Relaxed structures from a DFT study of Ni substituting for Si at the (110) twin boundary in MnP-type NiSi

They can include metastable forms and reference structures, such as a clean host or a free molecule. Learned potentials proposed many of the starting structures, and made any amorphous part.

A periodic cell (Ni73Si71), relaxed in r2SCAN with the first 24 atoms held:
144
Lattice="5.5689 6.1081 0 -5.5689 6.1081 0 0 0 25.0817" pbc="T T T"
Ni -0.311 5.533 0.007
Ni -0.311 11.641 0.007
Si -0.963 3.313 0.412
Si -0.963 9.421 0.412
Si -1.763 7.01 0.972
Si 3.806 7.011 0.972
Ni 0.387 1.621 1.335
Ni -2.457 4.832 1.305
Ni 3.112 4.832 1.305
Ni 0.387 7.729 1.335
Si -4.619 5.471 1.932
Si 0.95 5.47 1.932
Si -1.834 2.417 23.15
Si -1.834 8.524 23.15
Ni -2.398 4.675 23.747
Ni 3.171 4.675 23.747
Ni 0.327 1.778 23.777
Ni 0.327 7.886 23.777
Si 1.022 3.957 24.109
Si 1.022 10.065 24.109
Si -3.747 6.367 24.67
Si 1.822 6.367 24.67
Ni -3.096 8.587 25.075
Ni 2.473 8.587 25.075
Si 1.891 3.081 2.246
Si 1.891 9.189 2.244
Ni -0.346 3.759 2.739
Ni -0.346 9.866 2.739
Ni -3.113 6.897 2.868
Ni 2.458 6.896 2.869
Si -0.902 1.529 3.281
Si -0.904 7.637 3.278
Si -1.859 5.159 3.646
Si 3.712 5.158 3.645
Ni -2.443 2.933 4.207
Ni -5.228 5.912 4.173
Ni 0.342 5.913 4.17
Ni -2.444 9.04 4.209
Si 0.936 3.652 4.664
Si 0.935 9.761 4.664
Si -3.717 7.328 5.103
Si 1.86 7.328 5.102
Ni -0.344 8.055 5.542
Ni -0.343 1.946 5.551
Ni -3.126 5.065 5.6
Ni 2.447 5.069 5.593
Si -0.927 5.785 6.086
Si 4.646 5.783 6.094
Si -1.86 3.346 6.478
Si -1.863 9.455 6.484
Ni 0.334 4.061 6.965
Ni -2.455 7.182 7.01
Ni 3.125 7.182 7.022
Ni 0.331 10.166 6.974
Si 0.909 1.813 7.492
Si 0.925 7.907 7.457
Si -3.74 5.484 7.899
Si 1.843 5.474 7.899
Ni -0.345 6.195 8.347
Ni 2.437 3.215 8.394
Ni 5.216 6.213 8.373
Ni 2.44 9.333 8.381
Si -0.917 3.96 8.93
Si -0.938 10.102 8.944
Si -1.88 7.601 9.261
Si 3.668 7.611 9.313
Ni 0.311 8.353 9.664
Ni 0.32 2.224 9.754
Ni -2.442 5.369 9.801
Ni 3.106 5.399 9.793
Si -4.713 6.039 10.348
Si 0.897 6.036 10.322
Si 1.893 3.683 10.639
Si 1.826 9.789 10.61
Ni -3.141 7.486 11.19
Ni 2.292 7.597 11.195
Ni -0.312 4.226 11.252
Ni -0.299 10.375 11.278
Si -1.018 8.217 11.566
Si -1.116 1.968 11.655
Si -1.793 5.789 12.101
Ni 3.732 5.911 12.36
Ni -2.461 3.607 12.54
Ni 0.313 6.666 12.544
Ni 0.45 0.618 12.564
Ni 3.106 3.515 12.561
Si 0.97 2.805 12.916
Si 0.946 8.906 12.946
Si 1.83 5.227 13.389
Si -3.767 5.204 13.513
Ni -0.356 4.49 13.856
Ni -3.072 7.391 13.87
Ni 2.415 7.464 13.919
Ni -0.339 10.575 13.899
Si 4.608 6.748 14.355
Si -0.915 6.746 14.468
Si -1.87 3.056 14.789
Si -1.86 9.13 14.788
Ni 0.34 2.339 15.233
Ni 3.124 5.315 15.33
Ni 0.357 8.462 15.298
Ni -2.428 5.333 15.411
Si 0.923 4.585 15.771
Si 0.932 10.691 15.814
Si 1.873 7.041 16.178
Si -3.712 7.063 16.165
Ni 2.445 3.182 16.72
Ni -0.325 6.303 16.706
Ni 5.227 6.302 16.653
Ni 2.456 9.286 16.747
Si -0.917 2.442 17.18
Si -0.937 8.556 17.201
Si -1.837 4.884 17.628
Si 3.718 4.893 17.594
Ni 0.354 4.151 18.063
Ni -2.446 7.137 18.121
Ni 3.137 7.142 18.12
Ni 0.348 10.257 18.071
Si -4.651 6.417 18.59
Si 0.94 6.421 18.608
Si 1.863 2.748 18.993
Si 1.866 8.855 19.005
Ni -0.331 2.032 19.493
Ni -3.122 5.017 19.534
Ni 2.454 5.016 19.532
Ni -0.331 8.134 19.493
Si -0.919 4.289 19.98
Si -0.923 10.395 19.977
Si -1.841 6.716 20.423
Si 3.73 6.72 20.421
Ni -2.435 2.872 20.914
Ni -5.222 5.997 20.872
Ni 0.349 5.997 20.878
Ni -2.436 8.975 20.905
Si 0.936 2.114 21.44
Si 0.936 8.223 21.442
Si -3.689 4.59 21.802
Si 1.885 4.588 21.801
Ni -0.325 3.846 22.213
Ni -0.328 9.955 22.213
Ni -3.129 6.816 22.343
Ni 2.441 6.815 22.342
Si -0.893 6.136 22.84
Si 4.677 6.135 22.837

A periodic cell (Ni73Si71), relaxed in r2SCAN with the first 24 atoms held:
144
Lattice="5.5689 6.1081 0 -5.5689 6.1081 0 0 0 25.0817" pbc="T T T"
Ni -0.311 5.533 0.007
Ni -0.311 11.641 0.007
Si -0.963 3.313 0.412
Si -0.963 9.421 0.412
Si -1.763 7.01 0.972
Si 3.806 7.011 0.972
Ni 0.387 1.621 1.335
Ni -2.457 4.832 1.305
Ni 3.112 4.832 1.305
Ni 0.387 7.729 1.335
Si -4.619 5.471 1.932
Si 0.95 5.47 1.932
Si -1.834 2.417 23.15
Si -1.834 8.524 23.15
Ni -2.398 4.675 23.747
Ni 3.171 4.675 23.747
Ni 0.327 1.778 23.777
Ni 0.327 7.886 23.777
Si 1.022 3.957 24.109
Si 1.022 10.065 24.109
Si -3.747 6.367 24.67
Si 1.822 6.367 24.67
Ni -3.096 8.587 25.075
Ni 2.473 8.587 25.075
Si 1.892 3.081 2.245
Si 1.888 9.191 2.243
Ni -0.346 3.76 2.738
Ni -0.349 9.871 2.734
Ni -3.11 6.898 2.873
Ni 2.455 6.901 2.866
Si -0.904 1.533 3.278
Si -0.901 7.644 3.284
Si -1.85 5.164 3.643
Si 3.712 5.165 3.642
Ni -2.445 2.936 4.203
Ni -5.224 5.926 4.171
Ni 0.34 5.92 4.176
Ni -2.44 9.048 4.207
Si 0.94 3.658 4.658
Si 0.935 9.767 4.653
Si -3.698 7.34 5.12
Si 1.851 7.338 5.102
Ni -0.339 1.956 5.544
Ni -3.126 5.084 5.576
Ni 2.442 5.077 5.593
Ni -0.343 8.066 5.56
Si -0.936 5.807 6.099
Si 4.632 5.797 6.072
Si -1.862 3.364 6.467
Si -1.864 9.464 6.483
Ni 0.334 10.19 6.942
Ni 0.332 4.082 6.953
Ni 3.114 7.197 7.006
Ni -2.442 7.204 7.063
Si 0.933 1.828 7.467
Si 0.913 7.945 7.492
Si -3.739 5.499 7.872
Si 1.825 5.499 7.889
Ni 5.206 6.22 8.325
Ni 2.451 3.242 8.389
Ni -0.36 6.243 8.371
Ni 2.444 9.357 8.376
Si -0.936 4.008 8.902
Si -0.904 10.077 8.93
Si 3.681 7.631 9.264
Si -1.829 7.692 9.463
Ni 0.309 2.273 9.675
Ni 0.378 8.338 9.723
Ni -2.453 5.423 9.773
Ni 3.123 5.394 9.786
Si -4.714 6.066 10.276
Si 0.891 6.059 10.306
Si 1.88 3.655 10.625
Si 1.836 9.821 10.597
Ni -0.318 4.301 11.229
Ni -3.318 7.515 11.207
Ni 2.403 7.515 11.205
Ni -0.332 10.456 11.19
Si -1.029 2.139 11.578
Ni -1.071 8.131 11.737
Si 3.736 5.826 12.113
Si -1.778 5.918 12.057
Ni -2.484 3.629 12.508
Ni 0.282 0.545 12.556
Ni 3.077 3.671 12.567
Ni 0.418 6.51 12.555
Si 0.861 8.809 12.787
Si 0.989 2.753 12.934
Si -3.814 5.166 13.452
Si 1.786 5.153 13.557
Ni -3.051 7.338 13.784
Ni 2.452 7.379 13.834
Ni -0.382 10.554 13.842
Ni -0.371 4.425 13.875
Si -0.897 6.719 14.405
Si 4.61 6.723 14.466
Si -1.902 3.004 14.757
Si -1.88 9.101 14.753
Ni 0.353 8.439 15.245
Ni 0.347 2.32 15.262
Ni -2.443 5.306 15.345
Ni 3.122 5.292 15.413
Si 0.898 4.542 15.824
Si 0.909 10.669 15.773
Si -3.694 7.031 16.136
Si 1.858 7.039 16.156
Ni 2.453 3.145 16.731
Ni -0.339 6.286 16.684
Ni 5.237 6.281 16.691
Ni 2.443 9.271 16.718
Si -0.939 2.43 17.181
Si -0.925 8.536 17.173
Si -1.855 4.869 17.6
Si 3.724 4.858 17.625
Ni 0.344 4.13 18.074
Ni -2.44 7.12 18.103
Ni 3.125 7.117 18.111
Ni 0.35 10.242 18.058
Si -4.636 6.407 18.6
Si 0.928 6.403 18.599
Si 1.869 2.731 18.997
Si 1.869 8.843 18.99
Ni -0.332 2.015 19.486
Ni -3.119 5.007 19.53
Ni 2.45 5.005 19.537
Ni -0.33 8.126 19.485
Si -0.924 4.278 19.98
Si -0.916 10.385 19.979
Si -1.843 6.712 20.415
Si 3.728 6.71 20.419
Ni -2.437 2.861 20.907
Ni -5.222 5.99 20.874
Ni 0.346 5.99 20.874
Ni -2.435 8.97 20.91
Si 0.933 2.108 21.438
Si 0.934 8.216 21.436
Si -3.685 4.584 21.8
Si 1.883 4.584 21.803
Ni -0.326 3.842 22.213
Ni -0.324 9.95 22.213
Ni -3.127 6.812 22.342
Ni 2.441 6.813 22.341
Si -0.892 6.134 22.837
Si 4.677 6.134 22.838

A periodic cell (Ni73Si71), relaxed in r2SCAN with the first 24 atoms held:
144
Lattice="5.5689 6.1081 0 -5.5689 6.1081 0 0 0 25.0817" pbc="T T T"
Ni -0.311 5.533 0.007
Ni -0.311 11.641 0.007
Si -0.963 3.313 0.412
Si -0.963 9.421 0.412
Si -1.763 7.01 0.972
Si 3.806 7.011 0.972
Ni 0.387 1.621 1.335
Ni -2.457 4.832 1.305
Ni 3.112 4.832 1.305
Ni 0.387 7.729 1.335
Si -4.619 5.471 1.932
Si 0.95 5.47 1.932
Si -1.834 2.417 23.15
Si -1.834 8.524 23.15
Ni -2.398 4.675 23.747
Ni 3.171 4.675 23.747
Ni 0.327 1.778 23.777
Ni 0.327 7.886 23.777
Si 1.022 3.957 24.109
Si 1.022 10.065 24.109
Si -3.747 6.367 24.67
Si 1.822 6.367 24.67
Ni -3.096 8.587 25.075
Ni 2.473 8.587 25.075
Si 1.89 3.082 2.244
Si 1.891 9.189 2.244
Ni -0.347 3.76 2.737
Ni -0.346 9.868 2.739
Ni -3.112 6.899 2.866
Ni 2.457 6.899 2.87
Si -0.905 1.533 3.28
Si -0.902 7.639 3.28
Si -1.853 5.164 3.643
Si 3.712 5.163 3.643
Ni -2.443 2.937 4.208
Ni -5.227 5.918 4.166
Ni 0.344 5.917 4.173
Ni -2.442 9.045 4.204
Si 0.938 3.656 4.659
Si 0.939 9.766 4.661
Si -3.715 7.335 5.101
Si 1.858 7.335 5.108
Ni -0.344 1.953 5.545
Ni -0.339 8.063 5.545
Ni -3.121 5.074 5.586
Ni 2.443 5.078 5.594
Si -0.926 5.799 6.09
Si 4.643 5.793 6.081
Si -1.855 3.358 6.479
Si -1.857 9.465 6.468
Ni 0.329 4.082 6.957
Ni -2.443 7.196 7.001
Ni 3.118 7.187 7.024
Ni 0.332 10.18 6.962
Si 0.932 1.839 7.476
Si 0.915 7.933 7.482
Si -3.723 5.495 7.874
Si 1.826 5.488 7.916
Ni 2.44 3.265 8.332
Ni 5.251 6.234 8.325
Ni -0.363 6.241 8.369
Ni 2.44 9.353 8.375
Si -0.969 10.095 8.92
Si -0.872 3.998 8.957
Si -1.964 7.661 9.298
Si 3.72 7.679 9.261
Ni 0.319 2.223 9.739
Ni 3.216 5.528 9.742
Ni 0.289 8.343 9.715
Ni -2.452 5.382 9.784
Si 0.967 5.91 10.304
Si -4.692 6.043 10.289
Si 1.826 9.781 10.602
Ni 1.913 3.754 10.701
Ni -3.188 7.457 11.235
Ni 2.361 7.529 11.198
Ni -0.343 10.408 11.24
Ni -0.4 4.329 11.271
Si -1.082 2.141 11.594
Si -1.099 8.255 11.591
Si -1.841 5.821 12.111
Si 3.724 5.816 12.07
Ni 0.294 0.586 12.538
Ni 0.295 6.687 12.509
Ni -2.511 3.613 12.554
Si 1.046 2.836 12.681
Ni 3.212 3.66 12.721
Si 0.932 8.896 12.938
Si 1.731 5.199 13.448
Si -3.802 5.233 13.512
Ni -0.389 4.478 13.848
Ni -3.097 7.413 13.824
Ni 2.441 7.383 13.838
Ni -0.334 10.601 13.917
Si 4.617 6.753 14.441
Si -0.926 6.739 14.451
Si -1.888 3.024 14.766
Si -1.853 9.113 14.829
Ni 0.343 2.348 15.226
Ni 3.111 5.293 15.335
Ni 0.36 8.447 15.286
Ni -2.438 5.33 15.396
Si 0.897 4.565 15.784
Si 0.936 10.682 15.825
Si -3.715 7.063 16.144
Si 1.872 7.029 16.161
Ni 2.437 3.173 16.736
Ni -0.333 6.292 16.699
Ni 5.228 6.289 16.681
Ni 2.458 9.268 16.734
Si -0.919 2.435 17.166
Si -0.934 8.547 17.201
Si -1.846 4.871 17.622
Si 3.712 4.882 17.601
Ni 0.346 4.142 18.066
Ni -2.449 7.126 18.109
Ni 3.133 7.132 18.114
Ni 0.347 10.249 18.075
Si -4.643 6.413 18.597
Si 0.936 6.414 18.603
Si 1.864 2.74 18.999
Si 1.87 8.849 19
Ni -0.332 2.024 19.487
Ni -3.121 5.013 19.536
Ni 2.45 5.011 19.532
Ni -0.331 8.13 19.491
Si -0.921 4.284 19.982
Si -0.924 10.391 19.983
Si -1.843 6.715 20.42
Si 3.727 6.716 20.42
Ni -2.436 2.868 20.912
Ni -5.223 5.994 20.873
Ni 0.347 5.995 20.875
Ni -2.437 8.974 20.911
Si 0.932 2.111 21.438
Si 0.934 8.22 21.441
Si -3.688 4.587 21.803
Si 1.883 4.587 21.802
Ni -0.326 3.845 22.214
Ni -0.327 9.953 22.215
Ni -3.129 6.815 22.342
Ni 2.441 6.814 22.343
Si -0.893 6.135 22.838
Si 4.676 6.136 22.837

A periodic cell (Ni73Si71), relaxed in r2SCAN with the first 24 atoms held:
144
Lattice="5.5689 6.1081 0 -5.5689 6.1081 0 0 0 25.0817" pbc="T T T"
Ni -0.311 5.533 0.007
Ni -0.311 11.641 0.007
Si -0.963 3.313 0.412
Si -0.963 9.421 0.412
Si -1.763 7.01 0.972
Si 3.806 7.011 0.972
Ni 0.387 1.621 1.335
Ni -2.457 4.832 1.305
Ni 3.112 4.832 1.305
Ni 0.387 7.729 1.335
Si -4.619 5.471 1.932
Si 0.95 5.47 1.932
Si -1.834 2.417 23.15
Si -1.834 8.524 23.15
Ni -2.398 4.675 23.747
Ni 3.171 4.675 23.747
Ni 0.327 1.778 23.777
Ni 0.327 7.886 23.777
Si 1.022 3.957 24.109
Si 1.022 10.065 24.109
Si -3.747 6.367 24.67
Si 1.822 6.367 24.67
Ni -3.096 8.587 25.075
Ni 2.473 8.587 25.075
Si 1.893 3.082 2.243
Si 1.888 9.192 2.242
Ni -0.344 3.763 2.731
Ni -0.345 9.869 2.743
Ni -3.11 6.902 2.86
Ni 2.46 6.9 2.864
Si -0.904 1.535 3.277
Si -0.9 7.637 3.276
Si -1.849 5.17 3.641
Si 3.718 5.168 3.651
Ni -2.438 2.944 4.195
Ni -5.224 5.924 4.163
Ni 0.353 5.918 4.167
Ni -2.431 9.05 4.205
Si 0.949 3.664 4.651
Si 0.949 9.783 4.664
Si -3.72 7.343 5.082
Si 1.867 7.339 5.095
Ni -0.337 1.963 5.535
Ni -0.319 8.083 5.529
Ni -3.12 5.087 5.574
Ni 2.463 5.076 5.604
Si -0.936 5.824 6.078
Si 4.669 5.808 6.096
Si -1.849 3.378 6.456
Si -1.819 9.478 6.485
Ni 0.315 4.11 6.91
Ni -2.434 7.247 6.929
Ni 3.141 7.213 6.995
Ni 0.375 10.222 6.987
Si 0.968 1.833 7.458
Si 0.922 7.964 7.465
Si -3.625 5.568 7.931
Si 1.806 5.567 7.871
Ni 2.349 3.407 8.273
Ni -0.335 6.247 8.339
Ni 5.262 6.204 8.363
Ni 2.48 9.362 8.359
Si -0.897 4.014 8.895
Si -1.001 9.97 8.905
Si 3.71 7.628 9.256
Ni -1.982 7.765 9.34
Ni 0.348 2.257 9.678
Ni 0.424 8.382 9.675
Ni 3.141 5.406 9.79
Ni -2.399 5.37 9.86
Si -4.618 6.078 10.314
Si 0.887 6.072 10.285
Si 1.927 3.611 10.559
Si 1.866 9.802 10.591
Ni -0.278 4.303 11.242
Ni 2.411 7.521 11.21
Ni -0.312 10.399 11.223
Ni -3.291 7.539 11.41
Si -1.103 8.19 11.39
Si -1.015 2.136 11.571
Si -1.809 5.839 12.104
Si 3.747 5.814 12.088
Ni -2.469 3.624 12.529
Ni 3.12 3.624 12.541
Ni 0.303 6.685 12.527
Ni 0.265 0.541 12.584
Si 0.912 8.902 12.857
Si 0.972 2.784 12.95
Si -3.807 5.201 13.497
Si 1.765 5.21 13.485
Ni 2.425 7.403 13.849
Ni -0.385 4.483 13.859
Ni -3.137 7.381 13.92
Ni -0.387 10.59 13.868
Si -0.959 6.741 14.455
Si 4.588 6.753 14.475
Si -1.902 3.031 14.771
Si -1.888 9.138 14.779
Ni 0.334 8.456 15.239
Ni 0.329 2.35 15.276
Ni -2.466 5.316 15.401
Ni 3.098 5.319 15.4
Si 0.894 4.579 15.802
Si 0.888 10.681 15.806
Si -3.737 7.045 16.19
Si 1.835 7.056 16.167
Ni 2.432 3.171 16.734
Ni -0.355 6.299 16.701
Ni 5.212 6.297 16.707
Ni 2.429 9.282 16.73
Si -0.953 2.445 17.191
Si -0.942 8.553 17.179
Si -1.865 4.878 17.626
Si 3.703 4.875 17.627
Ni 0.333 4.143 18.07
Ni -2.454 7.136 18.12
Ni 3.11 7.135 18.117
Ni 0.333 10.254 18.075
Si -4.652 6.416 18.615
Si 0.916 6.415 18.608
Si 1.855 2.747 19.003
Si 1.855 8.856 19
Ni -0.343 2.029 19.496
Ni -3.131 5.017 19.544
Ni 2.437 5.016 19.542
Ni -0.342 8.136 19.491
Si -0.931 4.287 19.986
Si -0.932 10.395 19.988
Si -1.848 6.719 20.425
Si 3.719 6.718 20.424
Ni -2.444 2.867 20.913
Ni -5.23 5.997 20.882
Ni 0.339 5.997 20.878
Ni -2.444 8.976 20.914
Si 0.929 2.114 21.443
Si 0.927 8.222 21.44
Si -3.692 4.589 21.806
Si 1.877 4.59 21.806
Ni -0.331 3.847 22.215
Ni -0.331 9.955 22.217
Ni -3.134 6.816 22.347
Ni 2.435 6.818 22.346
Si -0.896 6.137 22.84
Si 4.671 6.138 22.842

A periodic cell (Ni73Si71), relaxed in r2SCAN with the first 24 atoms held:
144
Lattice="5.5689 6.1081 0 -5.5689 6.1081 0 0 0 25.0817" pbc="T T T"
Ni -0.311 5.533 0.007
Ni -0.311 11.641 0.007
Si -0.963 3.313 0.412
Si -0.963 9.421 0.412
Si -1.763 7.01 0.972
Si 3.806 7.011 0.972
Ni 0.387 1.621 1.335
Ni -2.457 4.832 1.305
Ni 3.112 4.832 1.305
Ni 0.387 7.729 1.335
Si -4.619 5.471 1.932
Si 0.95 5.47 1.932
Si -1.834 2.417 23.15
Si -1.834 8.524 23.15
Ni -2.398 4.675 23.747
Ni 3.171 4.675 23.747
Ni 0.327 1.778 23.777
Ni 0.327 7.886 23.777
Si 1.022 3.957 24.109
Si 1.022 10.065 24.109
Si -3.747 6.367 24.67
Si 1.822 6.367 24.67
Ni -3.096 8.587 25.075
Ni 2.473 8.587 25.075
Si 1.89 3.084 2.247
Si 1.886 9.192 2.244
Ni -0.344 3.761 2.735
Ni -0.35 9.875 2.741
Ni -3.114 6.904 2.858
Ni 2.456 6.902 2.861
Si -0.909 1.536 3.276
Si -0.904 7.651 3.279
Si -1.855 5.168 3.626
Si 3.705 5.169 3.653
Ni -2.441 2.947 4.201
Ni -5.234 5.921 4.167
Ni 0.353 5.933 4.154
Ni -2.439 9.052 4.209
Si 0.948 3.68 4.661
Si 0.94 9.766 4.656
Si 1.87 7.343 5.101
Si -3.736 7.351 5.08
Ni -0.346 1.974 5.535
Ni -3.129 5.085 5.572
Ni 2.449 5.097 5.614
Ni -0.336 8.073 5.555
Si -0.957 5.8 6.012
Si 4.646 5.813 6.092
Si -1.84 3.379 6.481
Si -1.855 9.492 6.483
Ni 0.349 4.108 6.938
Ni -2.473 7.237 6.956
Ni 3.134 7.211 7.022
Ni 0.357 10.205 6.957
Si 0.927 1.864 7.466
Si 0.961 7.954 7.463
Si -3.698 5.524 7.879
Si 1.766 5.558 8.018
Ni -0.435 6.283 8.152
Ni 5.253 6.248 8.345
Ni 2.447 3.271 8.397
Ni 2.487 9.378 8.38
Si -0.91 10.132 8.903
Si -0.809 4.071 8.956
Si -1.846 7.648 9.235
Si 3.686 7.637 9.285
Ni 0.354 8.425 9.635
Ni 0.347 2.254 9.723
Ni -2.39 5.417 9.796
Ni 3.194 5.408 9.796
Ni 0.741 5.936 10.191
Si -4.64 6.069 10.3
Si 1.774 3.849 10.608
Si 1.89 9.786 10.609
Ni -3.134 7.544 11.192
Ni 2.389 7.499 11.219
Ni -0.369 4.151 11.346
Ni -0.278 10.412 11.251
Si -0.952 8.196 11.508
Si -1.075 2.063 11.602
Si -1.768 5.808 12.094
Si 3.748 5.796 12.089
Ni 0.322 0.542 12.538
Ni 3.125 3.583 12.503
Ni -2.491 3.589 12.579
Ni 0.314 6.667 12.609
Si 0.976 2.773 12.898
Si 0.965 8.872 12.936
Si -3.796 5.187 13.497
Si 1.785 5.178 13.472
Ni -3.113 7.37 13.84
Ni -0.368 4.469 13.884
Ni 2.474 7.362 13.862
Ni -0.38 10.575 13.873
Si -0.961 6.729 14.471
Si 4.633 6.728 14.458
Si -1.877 3.007 14.79
Si -1.896 9.124 14.769
Ni 0.352 2.334 15.267
Ni 0.341 8.432 15.261
Ni -2.457 5.302 15.399
Ni 3.119 5.304 15.395
Si 0.916 4.564 15.804
Si 0.903 10.662 15.806
Si -3.712 7.038 16.17
Si 1.855 7.036 16.171
Ni 2.443 3.158 16.735
Ni -0.341 6.284 16.702
Ni 5.231 6.285 16.7
Ni 2.443 9.263 16.739
Si -0.934 2.43 17.189
Si -0.936 8.54 17.184
Si -1.855 4.865 17.628
Si 3.715 4.866 17.623
Ni 0.344 4.135 18.07
Ni -2.445 7.124 18.12
Ni 3.124 7.122 18.119
Ni 0.344 10.243 18.073
Si -4.642 6.406 18.611
Si 0.927 6.406 18.61
Si 1.864 2.737 19.002
Si 1.865 8.845 19.003
Ni -0.334 2.019 19.494
Ni -3.122 5.008 19.544
Ni 2.447 5.009 19.541
Ni -0.334 8.127 19.492
Si -0.921 4.279 19.986
Si -0.922 10.387 19.986
Si -1.842 6.711 20.425
Si 3.726 6.712 20.425
Ni -2.438 2.863 20.914
Ni -5.224 5.991 20.88
Ni 0.345 5.992 20.88
Ni -2.438 8.97 20.912
Si 0.932 2.109 21.442
Si 0.932 8.218 21.442
Si -3.687 4.584 21.806
Si 1.883 4.585 21.805
Ni -0.327 3.843 22.217
Ni -0.327 9.952 22.216
Ni -3.13 6.813 22.345
Ni 2.44 6.813 22.345
Si -0.894 6.135 22.84
Si 4.676 6.135 22.841

A slab (Ni73Si71), relaxed in r2SCAN with the first 24 atoms held:
144
Lattice="5.5689 6.1081 0 -5.5689 6.1081 0 0 0 37.12" pbc="T T F"
Si -1.821 2.359 17.306
Si -1.821 8.467 17.306
Ni 0.339 1.717 17.931
Ni -2.386 4.613 17.909
Ni 3.183 4.613 17.909
Ni 0.339 7.825 17.931
Si 1.032 3.9 18.268
Si 1.032 10.008 18.268
Si -3.737 6.305 18.835
Si 1.832 6.305 18.835
Ni -0.304 5.476 19.248
Ni -3.089 8.527 19.225
Ni 2.48 8.527 19.225
Ni -0.304 11.584 19.248
Si -0.96 3.261 19.644
Si -0.96 9.369 19.644
Si -1.754 6.962 20.218
Si 3.815 6.962 20.218
Ni -2.452 4.786 20.535
Ni 3.117 4.786 20.535
Ni 0.395 1.574 20.56
Ni 0.395 7.682 20.56
Si -4.607 5.432 21.175
Si 0.962 5.431 21.175
Si -1.679 5.716 6.491
Si 3.89 5.716 6.491
Ni 0.267 0.666 6.888
Ni -2.467 3.628 6.942
Ni 3.103 3.628 6.942
Ni 0.267 6.774 6.888
Si 0.972 2.784 7.088
Si 0.972 8.892 7.088
Si -3.855 5.219 7.542
Si 1.714 5.219 7.542
Ni -3.097 7.356 8.02
Ni 2.472 7.356 8.02
Ni -0.347 4.449 8.071
Ni -0.347 10.557 8.071
Si -0.967 6.74 8.692
Si 4.602 6.74 8.691
Si -1.86 2.969 8.977
Si -1.86 9.077 8.978
Ni 0.361 2.3 9.463
Ni -2.452 5.244 9.475
Ni 3.117 5.244 9.475
Ni 0.361 8.409 9.463
Si 0.935 4.536 9.973
Si 0.934 10.644 9.973
Si -3.681 6.993 10.335
Si 1.888 6.993 10.335
Ni 2.45 3.13 10.918
Ni -0.332 6.241 10.872
Ni 5.237 6.241 10.872
Ni 2.45 9.238 10.917
Si -0.926 2.395 11.378
Si -0.926 8.503 11.378
Si -1.858 4.844 11.762
Si 3.711 4.844 11.762
Ni 0.348 4.104 12.251
Ni -2.438 7.095 12.316
Ni 3.131 7.095 12.316
Ni 0.348 10.212 12.251
Si -4.627 6.37 12.77
Si 0.942 6.37 12.77
Si 1.856 2.697 13.176
Si 1.856 8.806 13.176
Ni -0.329 1.974 13.664
Ni -3.116 4.958 13.697
Ni 2.454 4.958 13.697
Ni -0.329 8.082 13.664
Si -0.924 4.232 14.151
Si -0.924 10.34 14.151
Si -1.835 6.657 14.597
Si 3.734 6.657 14.596
Ni -5.215 5.936 15.036
Ni 0.353 5.936 15.036
Ni -2.431 2.811 15.073
Ni -2.431 8.919 15.074
Si 0.941 2.056 15.608
Si 0.941 8.164 15.608
Si -3.677 4.532 15.966
Si 1.891 4.533 15.966
Ni -0.319 3.791 16.38
Ni -0.319 9.899 16.379
Ni -3.122 6.759 16.513
Ni 2.447 6.76 16.513
Si -0.886 6.076 16.999
Si 4.683 6.076 16.999
Si 1.901 3.032 21.478
Si 1.894 9.146 21.467
Ni -0.345 9.83 21.948
Ni -0.336 3.717 21.967
Ni -3.105 6.861 22.124
Ni 2.461 6.865 22.092
Si -0.891 1.496 22.513
Si -0.9 7.609 22.518
Si -1.838 5.125 22.856
Si 3.726 5.13 22.856
Ni -2.436 2.899 23.43
Ni -5.202 5.896 23.394
Ni 0.34 5.882 23.402
Ni -2.432 9.016 23.447
Si 0.967 3.629 23.872
Si 0.942 9.729 23.855
Si 1.821 7.319 24.3
Si -3.696 7.324 24.389
Ni -0.309 1.951 24.774
Ni -3.119 5.068 24.771
Ni 2.452 5.067 24.796
Ni -0.355 8.047 24.787
Si 4.62 5.786 25.245
Si -0.938 5.815 25.325
Si -1.824 3.375 25.674
Si -1.899 9.446 25.747
Ni 0.391 4.104 26.135
Ni 3.136 7.22 26.124
Ni 0.32 10.181 26.082
Ni -2.443 7.202 26.331
Si 0.958 7.95 26.705
Si 0.906 1.89 26.816
Si -3.822 5.521 26.999
Si 1.921 5.47 27.156
Ni -0.26 6.224 27.497
Ni 5.184 6.206 27.486
Ni 2.45 9.397 27.54
Ni 2.522 3.224 27.721
Si -0.89 4.056 28.03
Si -0.787 9.989 28.094
Si 3.569 7.558 28.324
Si -1.616 7.634 28.69
Ni -2.53 5.496 28.769
Ni -0.022 2.18 29.027
Ni 3.283 5.384 28.977
Ni 0.57 8.264 29.02
Si -4.742 6.143 29.512
Ni 1.179 4.145 29.827
Ni -3.387 7.835 29.928
Si 1.875 10.022 29.853
Ni -0.553 5.932 29.995
Si 1.547 6.396 29.957
Ni -0.25 10.461 30.215
Ni 2.923 8.177 30.294
Si -2.308 9.659 30.38
Si -1.028 3.768 30.502
